Relaxed surfaces of Ag3Sn2Si3P6 (I-43m)

Miller indices refer to the conventional cell with roughly a = 10.3 Å. A slab's termination, or an adsorbate's site, needn't be the most stable one. Unless it was free, the lattice is the bulk crystal's, which may come from another functional.

A (210) slab (30 Ag, 60 P, 30 Si and 20 Sn atoms), relaxed in r2SCAN+rVV10:
140
Lattice="10.3624 0 0 0 23.171 0 0 0 27.1976" pbc="T T F"
P 9.215 6.723 7.468
Sn 6.888 22.637 7.598
P 6.466 20.186 8.049
P 9.015 14.041 8.096
P 9.185 3.048 8.153
Si 10.122 5.058 8.463
P 1.322 8.943 8.633
Sn 2.404 11.328 8.718
P 7.277 9.586 8.756
Ag 10.232 16.104 8.765
Ag 5.039 1.142 8.886
Si 2.802 7.225 8.996
Si 10.243 12.456 9.034
P 3.639 22.308 9.049
Si 10.205 1.394 9.163
Si 7.985 7.418 9.182
P 6.251 16.492 9.25
Ag 7.934 18.415 9.156
P 9.089 22.617 9.17
Sn 3.253 3.368 9.351
P 6.492 5.674 9.475
Sn 2.435 15.198 9.532
Ag 1.856 18.044 9.495
P 1.594 5.378 9.617
Si 5.187 20.785 9.731
P 8.863 10.761 9.848
Ag 4.973 12.364 9.832
Ag 10.111 20.271 9.931
Sn 7.361 14.334 10.05
Si 0.068 9.254 10.45
P 6.661 1.905 10.539
P 3.962 18.996 10.506
P 1.472 1.812 10.561
Sn 8.251 4.017 10.558
Ag 5.408 9.658 10.557
P 1.17 13.201 10.786
P 3.899 7.676 10.926
Si 2.702 23.106 10.926
Ag 10.026 17.605 11.019
Si 7.829 23.155 10.983
P 9.177 7.543 11.091
Si 5.231 17.189 11.077
Si 5.281 5.947 11.339
Ag 7.192 11.75 11.496
P 1.373 21.379 11.577
P 6.422 21.45 11.579
Ag 3.027 11.608 11.664
P 3.992 4.116 11.753
Ag 0.139 5.54 11.824
P 3.779 15.584 11.783
Sn 8.076 19.472 11.751
P 8.951 15.485 11.859
P 1.352 9.823 12.212
Si 5.282 2.352 12.275
Ag 5.098 13.489 12.394
Sn 7.396 8.806 12.522
Ag 0.097 2.802 12.579
Si 10.338 13.86 12.57
P 3.963 0.568 12.726
P 9.113 0.572 12.726
Sn 3.092 19.844 12.794
Sn 2.247 7.505 12.935
P 1.292 17.949 12.924
P 6.386 17.907 12.908
P 6.563 6.422 13.152
P 9.057 12.127 13.227
Si 0.04 21.996 13.29
Ag 5.208 10.685 13.355
Ag 2.239 4.634 13.599
Ag 8.386 4.634 13.599
Si 2.565 16.22 13.599
Si 7.715 16.22 13.599
Ag 5.208 21.755 13.843
Si 0.04 10.444 13.908
P 6.563 2.846 14.046
P 9.057 20.312 13.971
Sn 2.247 1.763 14.262
P 1.292 14.491 14.273
P 6.386 14.533 14.289
Sn 3.092 12.595 14.404
P 3.963 8.701 14.472
P 9.113 8.696 14.472
Ag 0.097 6.466 14.618
Si 10.338 18.579 14.628
Sn 7.396 0.462 14.676
Ag 5.098 18.951 14.804
Si 5.282 6.916 14.923
P 1.352 22.616 14.986
P 8.951 16.955 15.339
Ag 0.139 3.728 15.374
P 3.992 5.153 15.445
Sn 8.076 12.968 15.446
P 3.779 16.855 15.414
Ag 3.027 20.832 15.534
P 6.422 10.99 15.618
P 1.373 11.061 15.621
Ag 7.192 20.69 15.701
Si 5.281 3.321 15.859
P 9.177 1.725 16.106
Si 5.231 15.25 16.121
Si 7.829 9.284 16.214
Ag 10.026 14.834 16.179
P 3.899 1.592 16.272
Si 2.702 9.333 16.271
P 1.17 19.238 16.412
Sn 8.251 5.251 16.64
P 1.472 7.457 16.637
Ag 5.408 22.781 16.641
Si 0.068 0.015 16.748
P 6.661 7.364 16.659
P 3.962 13.444 16.692
Sn 7.361 18.105 17.148
Ag 10.111 12.169 17.267
P 8.863 21.679 17.35
Ag 4.973 20.075 17.366
Si 5.187 11.654 17.467
P 1.594 3.89 17.581
P 6.492 3.594 17.723
Ag 1.856 14.396 17.703
Sn 2.435 17.242 17.666
Sn 3.253 5.9 17.847
P 6.251 15.947 17.948
Si 7.985 1.851 18.016
Si 10.205 7.874 18.034
P 9.089 9.823 18.028
Ag 7.934 14.025 18.042
P 3.639 10.131 18.148
Si 2.802 2.043 18.202
Si 10.243 19.983 18.164
Ag 5.039 8.126 18.312
Ag 10.232 16.336 18.433
P 7.277 22.853 18.442
Sn 2.404 21.111 18.48
P 1.322 0.326 18.565
Si 10.122 4.211 18.735
P 9.185 6.221 19.045
P 6.466 12.253 19.149
P 9.015 18.398 19.102
Sn 6.888 9.803 19.6
P 9.215 2.545 19.73

A (111) slab (24 Ag, 48 P, 24 Si and 16 Sn atoms), relaxed in r2SCAN+rVV10 with the first 56 atoms held:
112
Lattice="14.6547 0 0 7.3273 12.6913 0 0 0 24.9574" pbc="T T F"
Sn 7.327 4.23 10.191
Ag 13.216 7.63 10.683
Ag 16.093 7.63 10.683
Ag 14.655 10.122 10.683
Si 5.495 1.058 11.004
Si 9.159 1.058 11.004
Si 3.664 4.23 11.004
Si 10.991 4.23 11.004
Si 5.495 7.403 11.004
Si 9.159 7.403 11.004
Ag 1.439 0.831 11.325
Ag 13.216 0.831 11.325
Sn 14.655 3.464 11.275
Ag 7.327 11.03 11.325
Sn 10.327 10.959 11.275
Sn 18.982 10.959 11.275
P 12.846 5.292 11.737
P 16.463 5.292 11.737
P 11.006 8.479 11.737
P 18.304 8.479 11.737
P 12.814 11.612 11.737
P 16.495 11.612 11.737
P 3.649 2.107 11.775
P 7.327 2.142 11.761
P 11.006 2.107 11.775
P 5.519 5.275 11.761
P 9.136 5.275 11.761
P 7.327 8.478 11.775
Sn 14.655 8.461 13.183
Ag 14.655 1.661 13.675
Ag 8.766 11.861 13.675
Ag 20.543 11.861 13.675
Si 12.823 5.288 13.996
Si 16.486 5.288 13.996
Si 10.991 8.461 13.996
Si 18.318 8.461 13.996
Si 12.823 11.634 13.996
Si 16.486 11.634 13.996
Sn 4.327 2.498 14.267
Sn 10.327 2.498 14.267
Ag 7.327 2.569 14.317
Ag 5.889 5.061 14.317
Ag 8.766 5.061 14.317
Sn 7.327 7.694 14.267
P 3.649 0.018 14.728
P 11.006 0.018 14.728
P 1.84 3.151 14.728
P 12.814 3.151 14.728
P 5.519 9.522 14.728
P 9.136 9.522 14.728
P 7.327 0.017 14.766
P 3.678 6.337 14.766
P 10.976 6.337 14.766
P 14.655 6.373 14.752
P 12.846 9.505 14.752
P 16.463 9.505 14.752
Sn 0 0 7.089
Si 12.849 3.137 7.895
Si 16.46 3.137 7.895
Si 9.141 9.559 7.895
Si 20.168 9.559 7.895
Si 10.947 12.686 7.895
Si 18.363 12.686 7.895
Sn 11.763 6.791 8.094
Sn 17.546 6.791 8.094
Sn 14.655 11.8 8.094
Ag 5.693 3.287 8.208
Ag 8.962 3.287 8.208
Ag 7.327 6.118 8.208
Ag 14.655 6.707 8.493
Ag 13.136 9.338 8.493
Ag 16.174 9.338 8.493
P 5.532 0.88 8.729
P 9.123 0.88 8.729
P 1.844 1.065 8.74
P 12.81 1.065 8.74
P 3.528 4.351 8.729
P 11.127 4.351 8.729
P 5.323 7.46 8.729
P 9.331 7.46 8.729
P 7.327 10.562 8.74
P 14.655 4.164 8.758
P 10.933 10.609 8.758
P 18.376 10.609 8.758
Sn 0 0 16.311
Ag 5.718 3.302 16.695
Ag 8.936 3.302 16.695
Ag 7.327 6.088 16.695
Si 12.806 3.217 17.022
Si 16.504 3.217 17.022
Si 9.189 9.482 17.022
Si 20.12 9.482 17.022
Si 11.038 12.684 17.022
Si 18.271 12.684 17.022
Sn 11.596 6.695 17.304
Sn 17.713 6.695 17.304
Ag 14.655 6.759 17.266
Ag 13.181 9.312 17.266
Ag 16.128 9.312 17.266
Sn 14.655 11.993 17.304
P 1.843 1.064 17.73
P 12.812 1.064 17.73
P 7.327 10.563 17.73
P 14.655 4.273 17.769
P 11.027 10.555 17.769
P 18.282 10.555 17.769
P 5.486 1.028 17.878
P 9.169 1.028 17.878
P 3.634 4.237 17.878
P 11.021 4.237 17.878
P 5.475 7.426 17.878
P 9.18 7.426 17.878

A (332) slab (30 Ag, 60 P, 30 Si and 20 Sn atoms), relaxed in r2SCAN+rVV10 with the first 55 atoms held:
140
Lattice="14.6547 0 0 0 17.1841 0 0 0 25.2733" pbc="T T F"
Sn 7.327 1.636 10.718
P 1.809 3.503 10.88
P 5.519 3.516 10.854
P 9.136 3.516 10.854
P 12.846 3.503 10.88
Si 1.832 16.403 10.87
Si 12.823 16.403 10.87
Ag 0 12.776 11.185
Ag 5.889 16.235 11.225
Ag 8.766 16.235 11.225
P 0 0.419 11.426
P 3.678 0.386 11.445
P 10.976 0.386 11.445
Ag 1.439 10.322 11.619
Ag 13.216 10.322 11.619
Sn 4.327 13.703 11.622
Sn 10.327 13.703 11.622
Sn 7.327 6.888 11.726
Ag 7.327 13.782 11.659
Si 5.495 10.154 11.974
Si 9.159 10.154 11.974
P 1.84 14.426 11.963
P 12.814 14.426 11.963
Si 3.664 7.03 12.526
Si 10.991 7.03 12.526
P 3.649 11.341 12.508
P 7.327 11.347 12.546
P 11.006 11.341 12.508
Sn 0 6.322 12.927
Si 5.495 3.905 13.079
Si 9.159 3.905 13.079
P 1.809 8.202 13.063
P 5.519 8.19 13.09
P 9.136 8.19 13.09
P 12.846 8.202 13.063
Ag 7.327 0.278 13.394
Ag 1.439 3.738 13.434
Ag 13.216 3.738 13.434
P 7.327 5.105 13.635
P 3.649 5.073 13.655
P 11.006 5.073 13.655
Sn 3 1.206 13.831
Sn 11.655 1.206 13.831
Ag 5.889 15.008 13.828
Ag 8.766 15.008 13.828
Ag 0 1.284 13.868
Sn 0 11.575 13.935
P 5.487 1.928 14.172
P 9.168 1.928 14.172
Si 1.832 14.841 14.183
Si 12.823 14.841 14.183
Si 3.664 11.716 14.736
Si 10.991 11.716 14.736
P 3.678 16.028 14.717
P 10.976 16.028 14.717
Sn 7.327 14.621 7.182
Sn 4.54 4.718 7.26
Sn 10.114 4.718 7.26
Ag 7.327 4.527 7.547
P 2.276 5.861 7.49
P 12.379 5.861 7.49
Ag 1.685 0.892 7.823
Ag 12.97 0.892 7.823
Si 3.656 14.741 7.847
Si 10.999 14.741 7.847
P 7.327 1.997 7.93
Si 5.482 0.815 8.008
Si 9.173 0.815 8.008
P 3.759 2.216 8.057
P 10.896 2.216 8.057
Sn 0 13.96 8.383
Si 5.492 11.685 8.559
Si 9.163 11.685 8.559
P 5.467 15.924 8.623
P 9.188 15.924 8.623
P 1.812 15.802 8.677
P 12.843 15.802 8.677
Sn 2.894 8.76 9.078
Sn 11.761 8.76 9.078
Ag 1.529 11.558 9.152
Ag 13.125 11.558 9.152
P 7.327 12.836 9.18
P 3.72 12.907 9.2
P 10.935 12.907 9.2
Ag 7.327 8.266 9.297
Sn 0 2.233 9.559
Si 1.893 5.45 9.645
Si 12.762 5.45 9.645
Ag 5.886 5.752 9.587
Ag 8.768 5.752 9.587
Ag 0 9.027 9.596
P 5.341 9.742 9.698
P 9.314 9.742 9.698
Si 3.662 2.354 10.324
Si 10.993 2.354 10.324
P 0 6.568 10.271
P 3.654 6.656 10.351
P 11.001 6.656 10.351
P 0 16.055 14.721
Sn 7.327 10.824 15.167
P 5.565 12.827 15.212
P 9.089 12.827 15.212
P 1.799 12.869 15.243
P 12.856 12.869 15.243
Si 1.864 8.617 15.329
Si 12.79 8.617 15.329
Ag 0 5.16 15.607
Ag 5.629 8.374 15.59
Ag 9.026 8.374 15.59
P 0 9.819 15.817
Ag 1.577 2.588 16.048
Ag 13.078 2.588 16.048
Ag 7.327 5.884 15.994
P 3.625 9.872 16.013
P 11.03 9.872 16.013
Sn 4.161 5.857 16.093
Sn 10.493 5.857 16.093
Sn 7.327 16.455 16.251
Si 5.508 2.483 16.411
Si 9.147 2.483 16.411
P 1.799 6.751 16.554
P 12.856 6.751 16.554
Si 3.62 16.564 16.958
Si 11.034 16.564 16.958
P 7.327 3.614 17.078
P 3.706 3.581 17.154
P 10.948 3.581 17.154
Si 5.422 13.85 17.156
Si 9.232 13.85 17.156
Sn 0 16.213 17.334
P 5.488 0.512 17.516
P 9.167 0.512 17.516
Ag 1.492 13.88 17.485
Ag 13.162 13.88 17.485
P 1.922 0.653 17.655
P 12.733 0.653 17.655
Ag 7.327 7.961 17.664
P 7.327 14.491 18.117
P 3.742 14.69 18.241
P 10.913 14.69 18.241

A (210) slab (30 Ag, 60 P, 30 Si and 20 Sn atoms), relaxed in r2SCAN+rVV10 with the first 78 atoms held:
140
Lattice="10.3624 0 0 0 23.171 0 0 0 29.2972" pbc="T T F"
P 1.322 4.063 11.75
P 6.482 15.658 11.731
Ag 0 8.359 11.834
P 3.859 9.85 11.76
P 1.301 15.667 11.759
Sn 8.241 17.588 11.803
P 9.061 21.427 11.779
P 3.88 21.455 11.77
Ag 3.147 2.317 12.332
Ag 7.216 2.317 12.332
Si 5.181 8.11 12.332
Si 2.591 13.903 12.332
Si 7.772 13.903 12.332
Si 5.181 19.695 12.332
Ag 0 19.447 12.829
P 1.322 0.571 12.913
P 3.88 6.351 12.893
P 9.061 6.379 12.884
Sn 8.241 10.217 12.86
P 1.301 12.138 12.904
P 6.482 12.147 12.932
P 3.859 17.955 12.903
Ag 5.181 4.137 13.241
Sn 7.302 22.642 13.28
Si 0 4.634 13.49
Si 5.181 16.22 13.49
Ag 0 16.717 13.739
Sn 2.121 21.383 13.7
P 1.301 8.707 14.048
P 9.04 2.899 14.077
P 6.482 8.716 14.076
Sn 3.06 10.637 14.12
P 3.88 14.475 14.096
P 9.061 14.503 14.087
P 6.503 20.283 14.067
Ag 5.181 1.407 14.151
Si 0 1.159 14.649
Si 2.591 6.951 14.649
Si 7.772 6.951 14.649
Si 0 12.744 14.649
Ag 2.035 18.537 14.649
Ag 8.328 18.537 14.649
Ag 5.181 12.495 15.146
Sn 3.06 3.266 15.177
P 1.301 5.196 15.249
P 6.482 5.187 15.221
P 9.04 11.004 15.22
P 6.503 16.791 15.231
P 3.88 22.598 15.201
P 9.061 22.57 15.21
Sn 2.121 15.691 15.597
Ag 0 20.357 15.559
Si 0 9.268 15.807
Si 5.181 20.854 15.807
Sn 7.302 14.431 16.017
Ag 5.181 9.766 16.056
P 1.301 1.765 16.393
P 6.482 1.755 16.365
Sn 8.241 3.686 16.437
P 9.061 7.524 16.413
P 3.88 7.552 16.404
P 1.322 13.331 16.384
P 3.859 19.119 16.394
Ag 0 17.627 16.468
Si 2.591 0 16.966
Si 7.772 0 16.966
Si 5.181 5.793 16.966
Ag 3.147 11.586 16.966
Ag 7.216 11.586 16.966
Si 5.181 17.378 16.966
P 3.859 4.052 17.537
Ag 0 5.544 17.463
P 1.322 9.84 17.548
P 3.88 15.619 17.528
P 9.061 15.647 17.518
Sn 8.241 19.485 17.495
P 1.301 21.406 17.538
P 6.482 21.416 17.566
Sn 8.292 0.544 8.221
P 8.707 20.023 8.245
Ag 10.352 21.758 8.308
Sn 6.787 13.375 8.873
P 8.881 5.027 9.198
P 6.317 10.948 9.318
P 9.061 16.687 9.296
P 6.309 22.557 9.35
Si 9.969 18.698 9.471
Ag 10.229 7.055 9.558
P 1.62 22.993 9.551
Si 2.684 21.007 9.9
Ag 4.882 15.073 9.972
Si 7.615 20.926 10.035
Ag 2 9.074 10.29
Ag 7.957 9.225 10.266
Si 10.171 15.104 10.283
Si 9.961 3.613 10.388
P 8.979 1.656 10.548
P 6.195 7.409 10.467
P 3.557 13.072 10.455
P 8.957 13.268 10.482
Sn 3.095 17.176 10.511
P 6.435 19.082 10.614
P 1.433 19.208 10.586
Sn 2.458 6.243 10.672
Ag 10.209 11.082 11.055
Si 5.167 11.59 11.084
Si 0.047 -0.001 11.158
Sn 7.259 5.234 11.32
Ag 5.322 0.373 11.454
Ag 5.322 13.529 17.843
Sn 7.259 8.669 17.977
Si 0.047 13.904 18.139
Si 5.167 2.313 18.213
Ag 10.209 2.821 18.242
Sn 2.458 7.659 18.625
P 8.979 12.247 18.749
P 1.433 17.866 18.712
P 6.435 17.991 18.683
P 8.957 0.635 18.816
P 3.557 0.831 18.842
P 6.195 6.493 18.83
Sn 3.095 19.898 18.787
Si 9.961 10.29 18.909
Ag 7.957 4.678 19.032
Ag 2 4.829 19.007
Si 10.171 21.97 19.014
Si 7.615 16.148 19.262
Ag 4.882 22.001 19.326
Si 2.684 16.066 19.397
Ag 10.229 6.848 19.74
P 1.62 14.081 19.746
Si 9.969 18.376 19.826
P 6.309 14.517 19.947
P 6.317 2.955 19.979
P 9.061 20.387 20.001
P 8.881 8.875 20.099
Sn 6.787 0.527 20.424
Ag 10.352 15.316 20.989
Sn 8.292 13.359 21.076
P 8.707 17.05 21.052

A (411) slab (30 Ag, 60 P, 30 Si and 20 Sn atoms), relaxed in r2SCAN+rVV10 with the first 52 atoms held:
140
Lattice="14.6547 0 0 -7.3273 15.5436 0 0 0 26.6376" pbc="T T F"
Sn 4.327 4.161 11.332
Sn 10.327 4.161 11.332
Ag 7.327 4.132 11.413
Sn 0 7.302 11.446
Ag -5.889 13.446 11.369
Ag 5.889 13.446 11.369
P 0 9.914 11.522
P -3.678 9.951 11.513
P 3.678 9.951 11.513
Si -1.832 13.817 11.5
Si 1.832 13.817 11.5
Sn 7.327 8.554 11.889
P 1.84 3.895 12.085
P 12.814 3.895 12.085
Si -3.664 7.772 12.11
Si 3.664 7.772 12.11
Si 1.832 1.727 12.721
Si 12.823 1.727 12.721
P -3.678 13.361 12.719
P 0 13.384 12.749
P 3.678 13.361 12.719
Ag 7.327 11.411 12.807
Ag 5.889 2.098 12.852
Ag 8.766 2.098 12.852
P 5.519 7.328 13.321
P 9.136 7.328 13.321
P -1.809 7.356 13.331
P 1.809 7.356 13.331
Ag 5.889 4.811 13.811
Ag 8.766 4.811 13.811
Sn -3 11.069 13.774
Sn 3 11.069 13.774
Si -1.832 5.181 13.942
Si 1.832 5.181 13.942
Ag 0 11.041 13.856
Sn 7.327 14.211 13.889
P 0 1.278 13.965
P 3.678 1.315 13.956
P 10.976 1.315 13.956
Sn 0 15.462 14.331
P 5.487 10.803 14.527
P 9.168 10.803 14.527
Si -3.664 14.68 14.553
Si 3.664 14.68 14.553
Ag 7.327 2.776 15.25
P 0 4.748 15.192
P 3.678 4.725 15.161
P 10.976 4.725 15.161
Si 5.495 8.635 15.163
Si 9.159 8.635 15.163
Ag -1.439 9.006 15.294
Ag 1.439 9.006 15.294
P 9.394 5.688 7.177
P -6.551 14.788 7.598
Si 5.446 4.149 7.772
P -4.31 14.976 7.776
P 4.202 15.26 7.763
Si -4.014 10.034 8.167
Si 9.1 3.899 8.295
P -2.001 9.14 8.343
P 8.688 9.102 8.25
Ag -1.383 3.694 8.5
P 2.506 8.811 8.498
Ag 0.084 13.266 8.545
Ag 1.392 3.643 8.566
P 4.682 8.807 8.555
Sn 4.558 12.979 8.726
Sn 7.287 0.495 8.921
Si 9.028 6.961 8.942
Sn -4.375 12.668 8.916
Sn -0.104 1.156 9.028
P 3.749 3.042 9.047
P 7.175 3.148 9.041
Si 5.322 6.579 8.967
Ag 7.368 12.855 9.042
P 10.958 2.931 9.05
Ag -1.537 6.631 9.068
Ag 1.375 6.575 9.063
Si 10.966 0.712 9.614
Si 3.561 0.788 9.608
P -1.912 12.489 9.7
P 2.098 12.484 9.653
Si -1.82 10.302 10.23
Si 1.9 10.271 10.193
P 7.217 6.538 10.257
P 10.862 6.482 10.274
Ag 5.768 10.716 10.256
P 3.585 6.339 10.371
Ag 8.702 10.615 10.403
Ag -0.029 4.695 10.611
P 5.462 0.426 10.811
P 9.085 0.441 10.854
P 12.819 0.412 10.887
P 1.729 0.474 10.879
P 1.775 14.17 15.648
P -5.512 14.235 15.728
P -1.811 14.265 15.763
P 5.499 14.294 15.779
Ag 0.068 2.444 16.117
Sn 3.158 2.425 16.223
Ag 1.382 11.659 16.199
Sn 11.547 2.398 16.27
Sn 7.482 5.613 16.317
Ag -1.481 11.8 16.252
P 7.321 8.183 16.357
P -3.695 8.269 16.385
Si -5.476 12.063 16.394
Si 5.448 12.129 16.384
P 3.718 8.244 16.5
Sn 0.168 6.842 16.865
P 5.593 2.045 16.976
Si 10.994 6.089 16.981
P 9.182 1.862 17.107
Si 3.657 6 17.077
Ag 13.521 0.469 17.543
P 3.536 11.778 17.54
Ag 1.677 0.539 17.654
P -3.678 11.766 17.742
P 7.299 11.932 17.689
Si 1.847 15.135 17.67
Si -1.767 15.441 17.701
Ag -0.391 9.706 17.792
Ag -1.338 3.642 18.196
Si 6.511 3.59 18.238
P 9.184 5.533 18.21
P 5.623 5.623 18.206
Ag 1.487 3.432 18.257
P -1.844 6.17 18.324
Ag 7.565 9.573 18.366
P 1.948 5.846 18.476
Sn 4.631 9.567 18.619
Sn -4.245 9.214 18.745
Si 8.799 3.305 18.917
P 3.038 13.49 18.922
Si -4.566 13.563 18.855
P 0.012 14.895 18.927
Sn 0.583 12.325 18.988
P -3.558 15.465 19.055
Sn 7.482 14.021 19.312
P -1.855 8.2 19.359

A (310) slab (24 Ag, 48 P, 24 Si and 16 Sn atoms), relaxed in r2SCAN+rVV10 with the first 43 atoms held:
112
Lattice="10.3624 0 0 -5.1812 16.3844 0 0 0 28.358" pbc="T T F"
Sn -3.06 10.424 11.846
Ag 0 7.197 11.851
Si 2.591 1.638 12.143
Si 7.772 1.638 12.143
P 3.859 5.731 12.135
P -1.322 13.931 12.15
Sn 2.121 9.237 12.44
Ag 5.181 12.464 12.435
Si 5.181 4.096 12.962
P 6.503 8.2 12.958
Si 0 12.288 12.962
P -3.88 16.357 12.959
P 1.301 16.37 12.986
Ag 0 4.624 13.138
Sn 3.06 14.449 13.187
P 3.88 2.455 13.809
P 9.061 2.481 13.795
Ag -2.035 6.554 13.781
Ag 2.035 6.554 13.781
P -1.301 10.626 13.767
P 3.88 10.653 13.754
Ag 0 8.484 14.425
Sn -2.121 15.043 14.375
Si 0 0.819 14.6
P 6.503 4.908 14.604
Si 5.181 9.011 14.6
P -3.88 13.122 14.577
P 1.301 13.135 14.603
Ag 5.181 0.643 15.128
Sn 2.121 3.871 15.123
P 3.859 7.377 15.427
Si -2.591 11.469 15.42
Si 2.591 11.469 15.42
P 3.859 15.561 15.412
Sn 7.302 2.683 15.717
Ag 0 5.91 15.711
P 1.322 1.646 16.235
Si 5.181 5.735 16.239
P 1.301 9.803 16.236
Si 5.181 13.927 16.239
P 6.482 9.816 16.263
Ag 0 14.454 16.415
Sn -2.121 7.895 16.464
P -1.461 7.201 7.243
Si -0.113 13.597 7.758
Sn 2.341 12.313 7.92
P -3.084 10.561 8.032
P 1.312 9.949 8.068
Si -0.255 5.937 8.459
Sn 6.938 0.665 8.692
P -1.097 3.893 8.709
Si 2.747 8.233 8.652
Si -2.398 8.475 8.825
Ag 4.936 13.377 8.874
Sn -3.608 16.206 8.937
P -1.578 12.026 8.964
P 6.496 6.774 9.529
P 1.104 14.636 9.54
Si 0.182 2.24 9.696
Ag 4.998 2.527 9.652
P 1.446 6.622 9.687
Si -0.024 10.598 9.733
Ag 5.419 10.767 9.737
Sn 3.058 4.583 9.924
P 3.651 0.624 10.407
P 8.942 0.764 10.426
P 3.831 8.999 10.504
Ag -3.178 13.214 10.544
P -1.23 8.981 10.668
Ag 2.938 13.18 10.7
Sn 8.286 5.335 10.831
Ag 5.11 15.098 11.139
P 6.576 3.377 11.319
Si 5.207 7.382 11.289
Si -0.013 15.519 11.28
P 1.287 3.282 11.369
P 1.289 11.434 11.367
P -1.255 4.137 16.889
Ag -2.13 16.372 16.96
P 3.875 4.109 17.125
P -1.329 12.306 17.131
P 3.772 12.403 17.106
Ag 2.053 16.294 17.056
Sn 2.975 8.432 17.551
P 1.249 6.519 17.715
Ag 5.345 2.126 17.776
Si 0.006 2.553 17.822
P 6.572 6.367 17.927
P -3.971 14.851 17.89
Si 0.105 10.718 17.967
Ag 4.916 10.411 18.109
P 8.8 1.147 18.598
P -1.18 8.982 18.704
Si 8.011 4.672 18.784
Si 2.499 4.956 18.751
Sn 2.184 13.74 18.815
Ag -0.13 15.885 18.785
Sn -2.68 12.988 19.322
Ag 5.049 7.812 19.369
P 7.246 2.575 19.508
Si 0.029 7.176 19.493
Si 5.111 15.883 19.536
P 1.282 3.174 19.563
Ag 7.124 10.12 19.634
Sn 2.444 0.78 19.81
P 1.113 11.56 19.767
Ag 2.903 9.808 20.005
Ag 5.124 12.18 20.166
P -1.202 5.597 20.421
P 3.31 6.24 20.509
P 3.933 14.326 20.628
P 1.777 7.657 20.937

A (110) slab (18 Ag, 36 P, 18 Si and 12 Sn atoms), relaxed in r2SCAN+rVV10 with the first 36 atoms held:
84
Lattice="8.9741 0 0 -2.9914 8.4609 0 0 0 36.4116" pbc="T T F"
Sn 4.758 6.729 13.878
P 2.228 0.018 14.527
Si 4.487 0 14.542
P -0.725 2.107 14.527
Si -1.496 4.23 14.542
P 5.219 4.249 14.557
P 2.266 6.337 14.557
Sn 1.767 2.498 15.206
P 5.219 1.061 16.397
Si 7.478 1.058 16.374
P -0.739 5.275 16.397
Si -1.496 7.403 16.374
P 5.219 7.381 16.365
Ag 4.166 3.4 16.767
Ag 1.817 5.061 16.767
P 2.266 0.017 18.206
P -0.739 2.142 18.206
Ag 1.817 2.569 18.206
Sn 6.665 4.23 18.206
Ag 4.166 5.892 18.206
Sn 1.767 7.694 18.206
Ag 4.166 3.4 19.644
Ag 1.817 5.061 19.644
P 5.219 1.061 20.014
Si 7.478 1.058 20.038
P -0.739 5.275 20.014
Si -1.496 7.403 20.038
P 5.219 7.381 20.046
Sn 1.767 2.498 21.206
P 2.228 0.018 21.884
Si 4.487 0 21.869
P -0.725 2.107 21.884
Si -1.496 4.23 21.869
P 5.219 4.249 21.855
P 2.266 6.337 21.855
Sn 4.758 6.729 22.533
P 5.908 4.12 7.439
P 0.521 2.325 7.831
P 0.034 6.051 8.052
Sn 4.686 6.293 8.263
Si -0.908 4.068 8.379
P 5.4 0.842 8.819
Si 4.669 2.902 8.907
Si 2.018 5.438 8.929
P 2.214 3.163 9.051
Ag 8.014 0.62 9.329
Ag -1.571 7.381 9.533
Sn 3.877 0.018 10.676
P 5.195 4.092 10.839
Ag 1.343 1.537 10.882
Sn 7.683 3.298 10.855
P 2.37 6.381 10.974
Ag 4.943 6.684 11.05
Ag 7.823 0.856 12.299
Ag -1.685 7.578 12.361
P -0.757 5.21 12.635
P 5.243 1.021 12.706
Si 4.482 3.137 12.728
Si 1.499 5.259 12.705
P 2.228 3.123 12.753
P 5.243 1.021 23.706
P 2.228 3.123 23.659
Si 4.482 3.137 23.684
Si 1.499 5.259 23.707
P -0.757 5.21 23.777
Ag 7.823 0.856 24.112
Ag -1.685 7.578 24.051
P 2.37 6.381 25.437
Ag 4.943 6.684 25.362
Ag 1.343 1.537 25.53
Sn 7.683 3.298 25.556
P 5.195 4.092 25.572
Sn 3.877 0.018 25.735
Ag -1.571 7.381 26.878
Ag 8.014 0.62 27.083
P 2.214 3.163 27.36
Si 4.669 2.902 27.505
Si 2.018 5.438 27.482
P 5.4 0.842 27.593
Si -0.908 4.068 28.033
Sn 4.686 6.293 28.149
P 0.034 6.051 28.36
P 0.521 2.325 28.581
P 5.908 4.12 28.972
